Relaxed structures: amorphous SiO2/HfO2 with an oxide layer of 75% W and 25% Ga

Each slab has the added oxide between SiO2 below and HfO2 above. Learned potentials melted, quenched and relaxed it. DFT then relaxed only its middle, for up to 12 steps.

A slab (Ga2Hf24O117Si24W6), relaxed in r2SCAN:
173
Lattice="10.5 0 0 0 10.5 0 0 0 30" pbc="T T F"
O 3.506 0.895 5.072
O 6.03 0.002 5.199
O 0.724 1.404 5.222
O 8.492 1.073 5.3
O 3.828 8.836 5.511
Si 4.524 10.298 5.735
Si 2.151 1.126 5.955
Si 7.138 0.727 6.145
Si 9.848 1.529 6.079
O 7.426 4.479 6.128
O 1.508 7.546 6.072
O 4.62 3.964 6.184
O 1.972 4.996 6.281
O 9.909 5.659 6.362
O 9.697 3.078 6.486
Si 2.565 8.672 6.555
O 6.497 2.115 6.715
Si 0.924 6.165 6.746
O 1.912 10.171 6.677
Si 6.124 3.7 6.787
Si 8.919 4.444 6.834
O 2.488 2.455 6.851
Si 3.104 3.962 6.851
O 7.571 10.186 7.328
O 4.598 0.019 7.373
O 9.974 0.565 7.392
O 3.237 8.404 8.03
Si 8.942 10.105 8.21
O 6.092 4.233 8.33
O 3.309 4.565 8.316
O 0.801 6.593 8.315
O 9.435 8.549 8.445
O 8.658 4.427 8.453
Si 4.135 9.627 8.658
Si 0.13 7.808 9.19
Si 7.351 4.041 9.378
O 1.129 9.045 9.396
O 5.425 8.964 9.373
O 8.903 0.294 9.668
O 7.529 2.449 9.782
O 3.275 10.328 9.834
Si 3.265 4.251 9.897
O 4.148 2.989 10.446
O 7.591 7.97 10.409
O 1.76 3.954 10.509
Si 2.247 9.249 10.508
O 3.819 5.58 10.647
O 10.116 7.447 10.684
Si 6.261 8.832 10.719
W 9.061 1.862 10.764
O 7.188 4.847 10.786
O 3.008 7.9 10.841
O 9.581 3.483 10.854
O 0.381 1.302 11.076
O 6.635 10.294 11.31
Si 8.769 7.776 11.517
Si 3.023 6.547 11.677
O 1.645 9.705 11.916
Si 3.909 2.656 12.034
O 5.603 8.111 12.008
Si 1.62 4.331 12.118
O 1.577 5.958 12.101
Si 1.409 0.768 12.171
O 2.863 1.418 12.233
O 8.445 1.291 12.406
Si 7.54 5.185 12.359
O 8.547 6.465 12.42
O 8.647 9.107 12.508
Si 7.588 10.37 12.629
O 5.309 2.356 12.724
O 3.096 3.892 12.724
O 0.544 3.662 13.068
O 6.175 5.72 13.078
O 3.765 6.74 13.098
Si 5.324 7.066 13.186
O 8.15 4.039 13.307
O 0.709 0.736 13.65
O 6.738 0.07 13.974
Ga 9.698 3.927 14.213
Ga 5.704 1.553 14.257
O 5.537 7.811 14.646
O 4.039 1.547 15.252
W 0.278 0.835 15.395
O 10.08 2.493 15.449
O 6.602 2.602 15.469
O 9.96 5.252 15.498
O 9.547 10.199 15.676
O 2.941 7.598 15.822
W 4.503 8.141 16.153
O 1.781 0.262 16.293
O 4.351 9.877 16.672
W 3.498 1.198 16.925
O 7.784 4.595 16.95
W 7.018 3.028 17.18
W 9.843 5.977 17.158
O 8.75 7.333 17.349
O 2.273 2.382 17.429
O 8.371 1.927 17.54
O 0.972 6.62 17.498
O 5.139 7.162 17.476
O 5.114 2.086 17.554
O 3.417 0.63 18.924
O 9.608 5.327 18.853
O 6.63 3.315 19.109
O 10.421 0.51 19.226
O 3.327 8.437 19.243
O 3.376 5.922 19.294
O 10.412 3.007 19.354
O 6.79 5.946 19.354
Hf 1.734 7.182 19.422
O 6.827 8.459 19.383
O 6.879 0.795 19.484
O 10.334 8.101 19.478
Hf 8.77 1.67 19.618
Hf 1.617 1.896 19.582
O 3.365 3.084 19.596
Hf 5.093 7.073 19.609
Hf 8.424 7.165 19.633
Hf 5.098 1.87 19.698
O 1.353 5.631 20.7
Hf 10.234 4.412 20.812
Hf 6.807 4.543 20.838
Hf 3.253 4.584 20.846
Hf 10.411 9.649 20.804
Hf 3.353 9.704 20.814
Hf 6.845 9.793 20.868
O 1.698 0.393 20.969
O 8.707 0.305 21.102
O 4.995 0.372 21.068
O 5.052 5.617 21.112
O 8.606 5.669 21.105
O 8.518 3.072 21.178
O 1.523 3.131 21.303
O 5.243 3.094 21.312
O 1.672 8.334 21.251
O 5.051 8.343 21.274
O 8.548 8.36 21.301
O 3.328 4.246 22.948
O 6.832 4.245 22.944
O 10.342 4.245 22.948
O 3.336 9.495 22.956
O 6.84 9.496 22.958
O 10.341 9.497 22.952
O 3.339 1.719 23.149
O 6.843 1.72 23.146
O 3.335 6.97 23.15
O 6.837 6.97 23.141
O 10.336 6.971 23.144
O 10.342 1.719 23.151
Hf 1.59 2.837 23.437
Hf 5.089 2.835 23.43
Hf 8.593 2.834 23.433
Hf 1.585 8.087 23.437
Hf 5.087 8.087 23.44
Hf 8.588 8.087 23.436
Hf 3.341 0.25 24.54
Hf 10.341 0.248 24.54
Hf 6.842 0.252 24.54
Hf 3.333 5.497 24.534
Hf 6.834 5.5 24.529
Hf 10.335 5.501 24.534
O 1.586 4.207 24.91
O 5.082 4.206 24.899
O 8.586 4.209 24.9
O 1.588 9.456 24.912
O 5.09 9.457 24.913
O 8.595 9.457 24.91
O 1.592 1.399 24.967
O 5.093 1.399 24.959
O 8.591 1.4 24.967
O 1.582 6.65 24.963
O 5.087 6.647 24.962
O 8.583 6.649 24.961

A slab (Ga2Hf24O117Si24W6), relaxed in r2SCAN:
173
Lattice="10.5 0 0 0 10.5 0 0 0 30" pbc="T T F"
O 4.682 3.587 5.232
O 3.889 1.062 5.316
O 7.399 4.626 5.344
O 5.248 6.187 5.309
O 4.439 8.883 5.406
O 0.279 1.008 5.748
O 2.062 2.992 5.669
Si 5.783 4.693 5.727
O 9.86 3.636 5.92
Si 3.622 2.554 5.955
O 8.658 9.953 6.005
O 9.553 6.292 6.078
Si 5.192 7.603 6.104
Si 4.602 10.347 6.113
Si 0.587 2.57 6.241
Si 8.778 4.847 6.244
O 6.201 0.14 6.281
O 6.732 8.081 6.381
O 0.325 8.695 6.516
Si 10.162 10.208 6.546
Si 7.301 9.563 6.784
Si 10.303 7.266 7.169
O 5.727 4.439 7.32
O 4.367 7.405 7.474
O 3.867 2.398 7.575
O 4.069 10.345 7.658
O 8.222 4.952 7.791
O 1.017 6.368 7.785
O 0.714 2.523 7.856
O 10.142 0.188 8.1
O 9.318 7.638 8.414
O 7.586 9.566 8.386
Si 6.739 4.906 8.477
Si 4.22 1.172 8.601
Si 10.347 1.604 8.867
Si 4.479 6.776 8.948
O 8.85 2.2 9.095
O 3.181 5.833 9.216
O 5.882 6.051 9.166
O 5.666 1.276 9.289
Si 1.572 6.06 9.325
Si 8.41 8.573 9.384
O 3.077 1.259 9.741
O 7.106 3.986 9.801
O 0.801 4.72 9.886
O 4.563 8.061 9.934
O 0.543 1.836 10.285
O 7.606 7.518 10.268
Si 8.154 2.899 10.373
O 9.147 9.576 10.441
O 1.386 7.236 10.464
Si 0.619 3.395 10.812
Si 5.789 1.216 10.92
O 7.266 1.838 11.251
Si 3.065 1.884 11.252
O 9.462 3.522 11.323
Si 4.756 8.668 11.424
O 5.454 10.176 11.372
O 4.65 2.221 11.522
O 2.098 3.23 11.522
Si 1.721 8.073 11.843
Ga 7.38 7.351 12.036
O 3.223 8.624 11.975
O 0.647 9.257 12.036
Si 9.538 9.451 12.012
O 2.625 0.733 12.246
O 5.672 7.761 12.401
O 9.165 0.364 12.735
O 7.771 5.502 12.744
O 8.779 8.243 12.776
O 1.48 7.145 13.164
O 5.194 4.284 13.399
O 0.03 5.029 13.444
O 0.486 1.998 13.78
W 8.833 4.53 13.754
Ga 2.088 1.189 13.86
O 8.538 2.721 13.923
Si 9.553 1.333 13.953
O 2.523 4.978 14.098
Si 1.255 5.947 14.163
O 3.282 2.445 14.487
W 4.058 4.066 14.634
O 2.126 10.152 14.896
O 9.445 0.52 15.342
O 8.663 5.244 15.374
O 0.734 6.31 15.65
O 4.342 5.46 15.879
O 5.235 3.117 15.97
O 4.451 10.39 16.133
O 0.615 3.449 16.154
O 3.147 7.998 16.366
W 2.539 9.642 16.56
O 8.979 8.001 16.695
O 7.769 2.922 16.833
O 7.244 10.362 16.8
Hf 9.755 6.218 16.948
O 2.093 1.344 16.973
Hf 9.353 9.904 16.951
O 5.674 8.178 17.199
O 0.856 9.419 17.221
W 5.645 9.954 17.389
W 6.202 3.017 17.465
Hf 4.471 6.539 17.469
W 1.001 2.584 17.573
O 5.448 1.394 18.129
O 10.034 1.487 18.058
O 9.624 4.553 18.129
O 5.584 4.703 18.054
O 3.368 9.818 18.346
O 2.826 6.389 18.463
O 2.033 3.786 18.571
O 9.097 9.865 19.035
O 9.665 6.843 19.164
O 6 9.834 19.315
O 6.846 3.023 19.44
O 5.65 6.675 19.429
O 2.162 1.46 19.788
Hf 9.555 4.921 20.038
Hf 9.534 1.259 20.057
Hf 5.794 1.353 20.199
Hf 5.804 4.726 20.176
O 1.187 8.316 20.216
Hf 2.491 9.979 20.185
O 10.431 3.017 20.279
Hf 2.462 6.764 20.305
Hf 9.579 8.494 20.338
O 4.463 2.974 20.368
Hf 2.439 3.226 20.44
O 3.787 8.247 20.635
Hf 5.866 8.286 20.572
O 7.668 5.231 20.828
O 0.401 0.096 20.878
O 7.672 0.864 20.874
O 3.938 5.391 20.921
O 0.874 5.484 20.861
O 7.761 8.037 20.935
O 4.218 0.324 20.954
O 2.389 4.158 22.502
O 5.888 4.158 22.501
O 9.383 4.16 22.504
O 2.399 9.409 22.498
O 5.9 9.408 22.503
O 9.394 9.41 22.499
O 2.391 1.438 22.692
O 5.893 1.436 22.699
O 9.392 1.44 22.695
O 2.393 6.687 22.696
O 5.895 6.687 22.698
O 9.394 6.688 22.697
Hf 0.641 0.325 22.977
Hf 4.142 0.324 22.982
Hf 7.643 0.323 22.985
Hf 0.641 5.574 22.985
Hf 4.143 5.574 22.983
Hf 7.642 5.573 22.986
Hf 2.389 2.909 24.085
Hf 5.889 2.911 24.087
Hf 9.389 2.91 24.089
Hf 2.396 8.162 24.084
Hf 5.897 8.161 24.088
Hf 9.396 8.161 24.085
O 0.641 1.762 24.509
O 4.137 1.766 24.508
O 7.641 1.763 24.513
O 0.634 4.205 24.458
O 4.138 4.208 24.459
O 7.632 4.205 24.462
O 0.646 7.015 24.512
O 4.144 7.017 24.508
O 7.646 7.013 24.513
O 0.645 9.457 24.451
O 4.147 9.46 24.459
O 7.648 9.457 24.461

A slab (Ga2Hf24O117Si24W6), relaxed in r2SCAN:
173
Lattice="10.5 0 0 0 10.5 0 0 0 30" pbc="T T F"
O 6.951 3.549 5.123
O 6.337 0.711 5.193
O 8.089 6.135 5.449
O 4.456 2.57 5.494
O 9.718 8.455 5.505
Si 6.037 2.273 5.634
O 7.079 8.586 5.675
O 1.895 8.942 5.657
O 0.237 0.528 5.8
Si 8.378 7.651 6.041
O 2.039 2.406 6.13
Si 7.242 4.876 6.095
Si 0.393 9.435 6.099
Si 6.135 9.835 6.114
O 3.613 6.975 6.184
O 4.548 9.423 6.164
O 5.799 5.492 6.489
Si 3.227 8.515 6.512
O 9.952 2.892 6.621
Si 0.662 1.818 6.706
Si 3.451 2.865 6.749
O 3.433 4.455 7.031
Si 4.321 5.8 7.055
O 6.229 2.314 7.232
O 8.01 4.345 7.44
O 8.595 7.397 7.628
O 6.647 10.227 7.612
O 0.296 9.447 7.712
Si 8.977 3.139 7.904
O 2.76 8.645 8.086
Si 6.831 1.205 8.233
O 3.767 2.085 8.166
O 0.946 1.65 8.317
O 8.358 1.677 8.335
O 4.397 6.359 8.551
Si 1.286 8.733 8.774
O 9.966 3.739 9.033
O 0.512 7.299 8.95
Si 9.346 7.234 9.057
O 5.821 1.427 9.565
Si 4.383 2.266 9.617
O 8.831 5.867 9.743
Si 1.48 1.192 9.813
O 4.795 3.844 9.874
Si 4.294 5.416 9.915
O 1.505 9.97 9.919
O 8.922 8.357 10.143
O 2.724 5.246 10.219
Si 9.657 4.624 10.348
O 2.973 1.723 10.358
O 0.372 1.724 10.862
O 5.029 6.284 11.058
O 1.851 7.548 11.139
O 0.376 5.253 11.194
O 6.911 9.488 11.189
O 4.142 9.731 11.186
O 8.919 3.565 11.32
Si 1.811 5.958 11.331
Si 8.049 8.368 11.503
Ga 2.511 9.143 11.691
Si 9.716 2.244 11.884
O 7.339 6.944 11.941
Si 5.51 9.741 12.017
O 8.664 1.091 12.202
Si 5.766 6.848 12.403
O 2.42 5.545 12.827
O 9.037 8.75 12.767
O 1.497 10.105 12.816
O 5.715 0.591 12.897
O 5.494 8.374 12.918
O 10.436 2.798 13.239
O 3.038 7.984 13.417
Ga 7.396 0.984 13.455
O 5.043 5.985 13.604
W 3.248 6.475 14.202
Si 1.226 9.918 14.375
Si 0.6 2.167 14.535
O 2.183 2.326 14.563
O 7.69 2.427 14.595
O 7.913 7.31 14.719
W 8.859 8.71 14.656
O 7.77 10.118 14.722
O 0.147 0.62 14.767
O 0.367 8.541 14.772
O 4.954 2.83 15.21
O 1.787 6.473 15.283
O 2.519 10.092 15.313
Hf 3.587 1.319 15.515
O 4.314 7.637 15.6
O 5.215 10.485 15.636
W 6.599 3.183 15.82
O 6.877 4.858 15.834
O 0.053 2.995 15.888
O 3.795 5.165 16.109
W 5.117 8.937 16.514
O 9.742 5.593 16.574
O 9.329 8.585 16.62
Hf 0.472 7.224 16.744
O 6.769 8.566 17.08
W 0.011 4.106 17.317
O 3.305 1.688 17.351
O 6.871 2.529 17.503
O 1.391 5.335 17.647
W 3.498 5.909 17.663
O 2.389 7.512 17.682
O 4.144 9.328 17.916
O 5.088 6.67 18.078
O 9.18 3.636 18.438
Hf 8.281 9.037 18.409
O 9.212 0.393 18.566
O 1.1 3.082 18.638
O 10.447 7.675 18.704
O 6.746 0.02 18.9
O 3.66 4.604 18.873
O 1.296 10.492 18.875
Hf 2.54 1.584 19.146
Hf 7.853 1.772 19.137
Hf 2.487 8.777 19.375
O 7.769 7.322 19.473
O 3.527 10.403 20.042
Hf 5.715 7.088 20.099
O 3.747 7.473 20.127
O 4.062 2.367 20.284
Hf 10.398 0.195 20.359
Hf 0.111 3.665 20.448
Hf 5.445 0.183 20.46
O 9.349 2.013 20.53
O 9.591 5.328 20.55
Hf 9.701 7.291 20.503
O 9.011 9.24 20.487
O 6.671 1.759 20.838
O 5.696 5.255 20.801
O 1.345 1.817 20.929
Hf 3.906 4.177 20.881
O 1.855 4.848 20.921
O 1.117 8.78 20.904
O 6.171 8.884 20.958
O 0.043 0.081 22.558
O 5.292 0.08 22.562
O 0.042 3.581 22.555
O 5.291 3.581 22.562
O 0.042 7.082 22.557
O 5.291 7.081 22.563
O 2.571 0.076 22.754
O 7.82 0.075 22.758
O 2.569 3.576 22.758
O 7.817 3.576 22.758
O 2.569 7.077 22.756
O 7.818 7.077 22.757
Hf 1.457 1.826 23.041
Hf 6.706 1.825 23.047
Hf 1.457 5.326 23.041
Hf 6.705 5.327 23.046
Hf 1.457 8.826 23.04
Hf 6.706 8.826 23.046
Hf 4.042 0.075 24.145
Hf 9.294 0.074 24.144
Hf 4.042 3.575 24.147
Hf 9.294 3.576 24.141
Hf 4.041 7.076 24.146
Hf 9.293 7.076 24.142
O 0.089 1.83 24.514
O 5.338 1.828 24.519
O 0.089 5.327 24.513
O 5.338 5.328 24.52
O 0.09 8.829 24.515
O 5.337 8.829 24.52
O 2.897 1.826 24.569
O 8.149 1.826 24.57
O 2.897 5.327 24.568
O 8.149 5.327 24.568
O 2.896 8.826 24.567
O 8.148 8.825 24.571

A slab (Ga2Hf24O117Si24W6), relaxed in r2SCAN:
173
Lattice="10.5 0 0 0 10.5 0 0 0 30" pbc="T T F"
O 7.549 8.555 5.056
O 9.002 6.321 5.237
O 10.416 8.448 5.192
O 5.518 10.246 5.4
O 6.22 2.295 5.587
Si 8.935 7.883 5.597
O 3.552 1.296 5.697
O 8.865 1.651 5.78
O 2.024 6.709 5.849
O 2.268 9.375 5.809
O 0.997 1.225 5.926
O 8.237 4.099 6.047
O 0.493 4.634 5.995
Si 5.123 1.172 6.077
Si 1.264 8.144 6.096
Si 6.49 9.203 6.135
Si 2.34 0.419 6.331
Si 7.66 2.62 6.299
Si 9.44 5.14 6.265
Si 1.809 5.321 6.716
Si 10.136 1.412 6.75
O 3.163 4.462 7.018
O 5.609 8.139 6.99
O 8.773 8.165 7.205
O 7.305 10.165 7.183
O 9.89 0.076 7.629
O 0.75 8.021 7.645
O 5.156 1.197 7.715
O 9.471 5.821 7.743
O 10.246 2.674 7.779
O 2.434 0.303 7.941
O 7.465 2.416 7.903
Si 8.641 9.618 7.907
O 1.423 5.681 8.269
O 5.323 3.706 8.415
Si 4.047 4.688 8.41
O 4.529 6.225 8.421
Si 0.167 6.698 8.441
Si 5.025 7.752 8.466
Si 6.013 2.256 8.612
O 3.753 8.69 8.883
Si 2.828 9.962 9.252
Si 10.22 2.688 9.422
O 6.243 7.829 9.499
O 8.504 9.458 9.488
O 1.129 2.056 9.905
O 10.064 4.193 9.949
O 3.393 4.446 9.889
O 10.373 6.797 10.027
O 9.012 1.839 10.078
O 6.312 1.887 10.136
O 1.555 9.316 10.066
O 3.349 0.646 10.26
Si 10.449 5.414 10.943
Si 2.199 1.54 11.008
Si 7.683 1.815 11.034
Si 6.518 7.232 10.972
O 6.757 5.672 11.071
Si 8.427 9.478 11.095
Si 2.865 4.386 11.41
O 1.464 5.19 11.477
Si 0.973 9.577 11.546
O 7.683 0.303 11.644
O 7.678 8.149 11.616
O 9.909 9.418 11.702
O 2.749 2.81 11.809
O 5.135 7.638 11.791
O 1.432 0.542 12.044
O 7.697 2.966 12.138
Ga 7.8 4.761 12.249
O 9.461 5.474 12.184
O 1.586 8.456 12.604
O 3.744 4.983 12.659
O 4.132 10.093 12.999
W 4.768 8.545 13.342
O 7.226 5.319 13.979
Ga 3.063 5.614 14.166
O 1.27 6.187 14.229
O 3.579 7.428 14.325
O 6.187 8.792 14.256
W 1.332 7.97 14.357
O 10.252 8.44 14.719
O 2.369 9.639 14.954
W 7.567 5.737 15.699
O 3.028 5.11 15.966
O 9.229 5.521 16.062
O 6.895 7.446 16.348
O 1.887 7.821 16.456
O 6.655 4.672 16.73
O 1.442 2.99 16.751
W 2.405 9.646 16.751
Si 2.764 3.873 16.933
O 0.967 0.113 16.973
O 3.99 0.144 17.01
O 4.088 2.868 16.977
O 4.456 7.068 17.662
O 9.209 1.732 17.986
Hf 0.633 1.796 18.114
Hf 2.438 6.666 18.124
W 6.181 7.481 18.054
W 4.524 1.539 18.173
O 6.308 1.474 18.228
O 2.701 4.573 18.444
O 2.577 8.99 18.56
O 7.875 6.904 18.68
O 6.086 9.099 18.735
O 0.612 6.693 18.849
O 2.632 1.64 18.861
Hf 8.007 1.577 19.446
O 4.608 2.916 19.594
O 0.617 0.111 19.686
O 4.457 0.346 19.726
O 0.63 3.16 19.671
O 5.768 6.546 19.756
O 7.864 3.436 20.157
O 2.777 6.745 20.164
O 7.997 10.193 20.178
Hf 2.579 10.175 20.336
Hf 2.651 3.406 20.353
Hf 7.895 6.747 20.625
Hf 0.69 6.783 20.767
Hf 5.941 9.984 20.82
O 9.464 5.506 20.939
O 9.474 8.057 20.915
Hf 5.92 3.505 21.002
Hf 9.897 3.562 21.141
O 4.188 8.833 21.134
Hf 9.884 10.044 21.092
O 9.384 1.584 21.169
Hf 4.465 6.761 21.194
O 4.144 4.668 21.255
O 6.44 1.506 21.354
O 2.296 1.581 21.424
O 1.413 4.811 21.445
O 1.424 8.751 21.426
O 6.805 8.287 21.532
O 6.823 5.212 21.591
O 0.302 3.284 23.089
O 5.55 3.281 23.099
O 0.303 6.776 23.089
O 5.551 6.778 23.099
O 0.306 10.276 23.089
O 5.555 10.277 23.097
O 2.83 3.272 23.291
O 8.077 3.276 23.294
O 2.83 6.772 23.293
O 8.079 6.775 23.295
O 2.832 10.273 23.288
O 8.08 10.275 23.29
Hf 1.72 1.522 23.573
Hf 6.967 1.525 23.583
Hf 1.716 5.023 23.576
Hf 6.965 5.026 23.584
Hf 1.719 8.521 23.574
Hf 6.968 8.526 23.582
Hf 4.3 3.271 24.683
Hf 9.555 3.276 24.677
Hf 4.302 6.771 24.683
Hf 9.556 6.774 24.678
Hf 4.302 10.271 24.68
Hf 9.556 10.274 24.675
O 0.35 1.528 25.043
O 0.35 8.524 25.045
O 3.155 1.52 25.104
O 5.598 1.525 25.054
O 8.41 1.524 25.104
O 0.348 5.028 25.05
O 3.154 5.02 25.106
O 5.595 5.026 25.057
O 8.408 5.025 25.107
O 3.155 8.524 25.105
O 5.597 8.524 25.054
O 8.409 8.527 25.105

A slab (Ga2Hf24O117Si24W6), relaxed in r2SCAN:
173
Lattice="10.5 0 0 0 10.5 0 0 0 30" pbc="T T F"
O 5.884 4.93 5.117
O 6.747 2.186 5.203
O 7.482 9.965 5.269
O 4.007 6.961 5.402
O 6.456 7.503 5.415
O 4.28 2.982 5.566
O 2.08 8.963 5.61
O 2.395 1.121 5.685
O 1.597 6.34 5.739
Si 5.82 3.424 5.773
O 1.711 3.65 5.769
Si 5.43 6.338 5.845
Si 7.099 0.85 6.07
Si 2.645 7.499 6.091
O 8.898 7.745 6.128
Si 7.484 8.54 6.081
Si 2.865 2.581 6.206
O 9.919 5.189 6.189
Si 1.023 4.974 6.38
Si 1.762 10.338 6.44
O 0.201 0.15 6.769
O 5.765 0.5 6.969
Si 9.241 6.435 7.018
O 8.332 1.097 7.09
O 6.34 3.605 7.314
O 5.428 6.012 7.46
O 7.07 8.876 7.629
O 7.943 5.783 7.709
O 2.886 7.628 7.696
O 3.097 2.569 7.805
Si 9.657 0.679 7.9
O 2.472 10.2 7.884
O 1.308 4.886 7.982
Si 6.574 5.019 8.097
O 10.321 6.966 8.139
Si 6.027 9.979 8.22
Si 3.154 8.936 8.618
O 10.076 2.051 8.694
O 4.735 9.194 8.748
O 9.472 9.975 8.986
Si 0.528 5.829 9.06
Si 3.139 2.407 9.383
O 6.628 0.211 9.546
O 4.383 1.435 9.706
O 6.472 4.808 9.674
O 9.713 5.219 9.801
O 1.782 1.778 10.012
O 3.454 3.816 10.129
O 2.722 8.742 10.13
Si 0.196 2.031 10.226
O 1.575 6.213 10.22
Si 5.739 1.128 10.535
Si 9.612 9.878 10.606
O 6.628 2.435 10.872
O 9.939 0.888 11.076
Si 6.635 4.042 11.09
O 0.396 9.035 11.101
O 10.483 3.297 11.188
Si 9.64 4.666 11.319
O 8.331 9.222 11.345
Si 1.95 8.948 11.514
Si 3.742 3.925 11.728
O 8.077 4.478 11.73
Si 1.594 6.102 11.85
O 5.191 0.435 11.917
O 5.298 4.384 11.971
O 2.598 10.26 12.245
O 3.507 2.416 12.323
O 2.696 5.004 12.336
O 0.06 5.648 12.268
O 2.04 7.571 12.395
Si 3.775 0.827 12.624
Ga 8.421 8.591 12.99
O 7.671 7.053 13.691
O 9.929 8.901 13.956
O 3.872 0.789 14.269
O 1.528 2.21 14.368
O 6.951 9.515 14.375
O 5.107 7.245 14.896
O 8.375 3.828 14.999
W 6.787 7.919 15.101
W 2.738 1.717 15.445
O 3.809 3.303 15.692
W 10.021 8.935 15.794
O 10.067 0.306 15.859
O 8.606 7.811 16.015
O 0.973 8.107 16.135
O 0.234 4.629 16.294
O 2.101 0.21 16.384
W 9.091 3.926 16.534
O 5.671 5.147 16.637
O 6.619 2.664 16.918
Hf 4.606 6.969 16.944
O 6.358 7.98 16.917
O 1.668 2.466 17.048
O 4.252 1.34 17.085
W 5.133 3.519 17.075
O 3.729 8.818 17.071
Ga 1.761 4.285 17.267
O 3.092 5.527 17.332
Hf 0.372 0.833 17.596
O 9.33 2.366 17.564
O 8.338 5.173 17.565
W 3.605 10.368 17.919
O 9.84 9.51 17.972
O 4.62 3.727 18.817
O 2.058 0.101 18.944
O 4.844 6.812 18.956
O 1.769 4.159 19.135
O 4.864 10.303 19.116
O 7.641 0.203 19.449
O 7.2 3.657 19.414
O 2.195 7.194 19.421
O 7.381 7.273 19.397
Hf 3.297 5.588 19.533
Hf 8.378 5.476 19.631
Hf 8.681 8.854 19.577
O 10.4 1.339 19.712
Hf 8.473 2.081 19.65
O 9.839 6.811 19.911
O 9.612 3.871 20.289
Hf 5.898 7.201 20.839
O 10.277 9.203 20.753
Hf 6.035 0.066 20.905
Hf 1.198 0.154 20.895
Hf 0.974 3.648 20.873
Hf 5.842 3.593 20.928
Hf 0.988 7.425 20.886
O 5.028 1.834 20.962
O 4.714 5.348 21.037
O 4.995 8.884 21.148
O 1.915 5.433 21.342
O 1.982 1.988 21.379
O 7.57 1.988 21.412
O 7.332 5.467 21.356
O 2.206 9.02 21.422
O 7.528 8.954 21.361
O 0.977 0.218 23.024
O 6.228 0.215 23.026
O 0.973 3.705 23.034
O 6.224 3.705 23.028
O 0.975 7.204 23.023
O 6.226 7.205 23.021
O 3.502 0.208 23.215
O 8.752 0.211 23.222
O 3.498 3.704 23.228
O 8.749 3.708 23.231
O 3.497 7.202 23.212
O 8.749 7.209 23.219
Hf 2.382 1.955 23.514
Hf 7.633 1.959 23.516
Hf 2.381 5.452 23.513
Hf 7.634 5.457 23.51
Hf 2.386 8.956 23.501
Hf 7.636 8.96 23.509
Hf 4.967 0.205 24.605
Hf 10.221 0.209 24.608
Hf 4.969 3.703 24.611
Hf 10.217 3.707 24.617
Hf 4.966 7.202 24.6
Hf 10.218 7.208 24.606
O 1.009 1.955 24.988
O 3.818 1.951 25.04
O 6.257 1.957 24.985
O 9.07 1.958 25.044
O 1.008 5.46 24.985
O 3.819 5.458 25.037
O 6.257 5.456 24.977
O 9.068 5.463 25.039
O 1.009 8.96 24.968
O 3.819 8.953 25.026
O 6.257 8.956 24.973
O 9.07 8.958 25.037
